Relaxed structures: Fm-3m TaN(100) on P213 PtAl(100)

5 cells of TaN(100) on 2 of PtAl(100), with [031] along [011]; the film is strained by −0.8% and −0.8% in the plane and +0.6% along its normal. The learned potential PET-MAD placed the film on the substrate, for up to three pairs of terminations. DFT then relaxed up to 6 Å on each side of the interface, with the rest of the substrate held and the rest of the film rigid, and the same atoms of each slab alone.

The interface (20 Al, 30 N, 20 Pt and 30 Ta atoms), relaxed in r2SCAN+rVV10:
100
Lattice="4.8691 4.8691 0 -4.8691 4.8691 0 0 0 38.4" pbc="T T F"
Al -0.487 1.974 6.954
Pt 1.983 2.855 7.004
Al -0.487 6.844 6.954
Pt 1.983 7.724 7.004
Al -2.854 5.322 7.689
Al 2.015 5.322 7.689
Pt -0.416 4.41 7.779
Pt -0.416 9.28 7.779
Al -1.951 2.905 9.315
Al -1.951 7.774 9.315
Pt 0.466 1.947 9.376
Pt 0.466 6.816 9.376
Al 0.457 4.391 10.214
Pt -1.982 5.33 10.227
Pt 2.888 5.33 10.227
Al 0.457 9.261 10.214
Al -0.458 1.976 11.742
Pt -2.897 2.897 11.737
Pt 1.972 2.897 11.737
Al -0.458 6.846 11.742
Pt -0.464 4.409 12.641
Pt 4.393 4.398 12.644
Al -2.906 5.33 12.629
Al 1.968 5.336 12.643
Pt 0.452 1.953 14.155
Al -1.978 2.896 14.172
Al 2.886 2.893 14.172
Pt 0.461 6.844 14.189
Pt -1.991 5.317 15.046
Al 0.44 4.393 15.071
Pt 2.905 5.351 15.081
Al 0.44 9.267 15.095
Pt 1.937 2.902 16.551
Al -0.492 6.844 16.639
Al -0.479 1.967 16.712
Pt 1.927 7.736 16.697
Al -2.993 5.408 17.413
Pt -0.583 4.435 17.466
Al 1.859 5.279 17.464
Pt 4.382 4.409 17.576
Ta -1.221 6.817 19.332
Ta 1.753 7.803 19.319
N -1.293 2.114 19.994
N 0.763 6.044 20.045
Ta 0.681 0.861 20.131
N 1.899 2.859 20.097
Ta -0.167 4.011 20.119
Ta 2.878 4.895 20.055
N -2.18 4.82 20.184
N -0.15 8.495 20.189
Ta -1.137 1.972 22.148
Ta 0.736 5.793 22.133
Ta 1.677 2.99 22.17
Ta -2.06 4.899 22.248
Ta -0.158 8.857 22.203
N 2.707 4.904 22.41
N 0.825 1.018 22.483
N -1.174 6.865 22.485
N 1.743 7.824 22.474
N -0.224 3.896 22.566
N -1.177 1.976 24.377
N 1.761 2.959 24.428
N 0.771 5.866 24.387
N -0.213 8.81 24.43
N -2.166 4.904 24.457
Ta 1.742 7.811 24.736
Ta 0.755 1.03 24.788
Ta -0.209 3.926 24.79
Ta 2.714 4.918 24.783
Ta -1.162 6.848 24.76
Ta -1.166 1.917 26.77
Ta 1.755 2.891 26.77
Ta -2.14 4.838 26.77
Ta 0.781 5.812 26.77
Ta -0.192 8.734 26.77
N 0.778 0.935 27.006
N -0.196 3.857 27.006
N 2.726 4.83 27.006
N -1.17 6.778 27.006
N 1.752 7.752 27.006
N -1.148 1.956 29
N 1.773 2.93 29
N -2.122 4.878 29
N 0.8 5.852 29
N -0.174 8.773 29
Ta 0.798 0.982 29.26
Ta -0.176 3.903 29.26
Ta 2.746 4.877 29.26
Ta -1.15 6.825 29.26
Ta 1.772 7.798 29.26
Ta -1.175 1.919 31.189
Ta 1.747 2.893 31.189
Ta -2.148 4.841 31.189
Ta 0.773 5.815 31.189
Ta -0.201 8.736 31.189
N 0.775 0.948 31.558
N -0.199 3.869 31.558
N 2.723 4.843 31.558
N -1.173 6.79 31.558
N 1.749 7.764 31.558

The strained slab of Fm-3m TaN(100) alone (30 N and 30 Ta atoms), relaxed in r2SCAN+rVV10:
60
Lattice="4.8691 4.8691 0 -4.8691 4.8691 0 0 0 25.6" pbc="T T F"
N -1.256 1.985 6.9
N 1.666 2.958 6.9
N -2.229 4.906 6.9
N 0.692 5.88 6.9
N -0.282 8.802 6.9
Ta 0.692 1.01 7.314
Ta -0.282 3.932 7.314
Ta 2.64 4.906 7.314
Ta -1.256 6.853 7.314
Ta 1.666 7.827 7.314
Ta -1.262 1.98 9.246
Ta 1.659 2.954 9.246
Ta -2.236 4.902 9.246
Ta 0.685 5.875 9.246
Ta -0.288 8.797 9.246
N 0.686 1.008 9.523
N -0.288 3.929 9.523
N 2.634 4.903 9.523
N -1.261 6.851 9.523
N 1.66 7.825 9.523
N -1.25 2.006 11.454
N 1.672 2.98 11.454
N -2.224 4.928 11.454
N 0.698 5.902 11.454
N -0.276 8.823 11.454
Ta 0.701 1.037 11.834
Ta -0.272 3.959 11.834
Ta 2.649 4.932 11.834
Ta -1.246 6.88 11.834
Ta 1.675 7.854 11.834
Ta -1.295 1.913 13.81
Ta 1.626 2.886 13.81
Ta -2.269 4.834 13.81
Ta 0.653 5.808 13.81
Ta -0.321 8.729 13.81
N 0.649 0.931 14.046
N -0.325 3.852 14.046
N 2.597 4.826 14.046
N -1.299 6.774 14.046
N 1.623 7.748 14.046
N -1.277 1.952 16.04
N 1.645 2.926 16.04
N -2.251 4.873 16.04
N 0.671 5.847 16.04
N -0.303 8.769 16.04
Ta 0.669 0.977 16.3
Ta -0.305 3.899 16.3
Ta 2.617 4.873 16.3
Ta -1.279 6.82 16.3
Ta 1.643 7.794 16.3
Ta -1.303 1.915 18.23
Ta 1.618 2.889 18.23
Ta -2.277 4.837 18.23
Ta 0.644 5.811 18.23
Ta -0.33 8.732 18.23
N 0.646 0.943 18.598
N -0.328 3.865 18.598
N 2.594 4.839 18.598
N -1.302 6.786 18.598
N 1.62 7.76 18.598
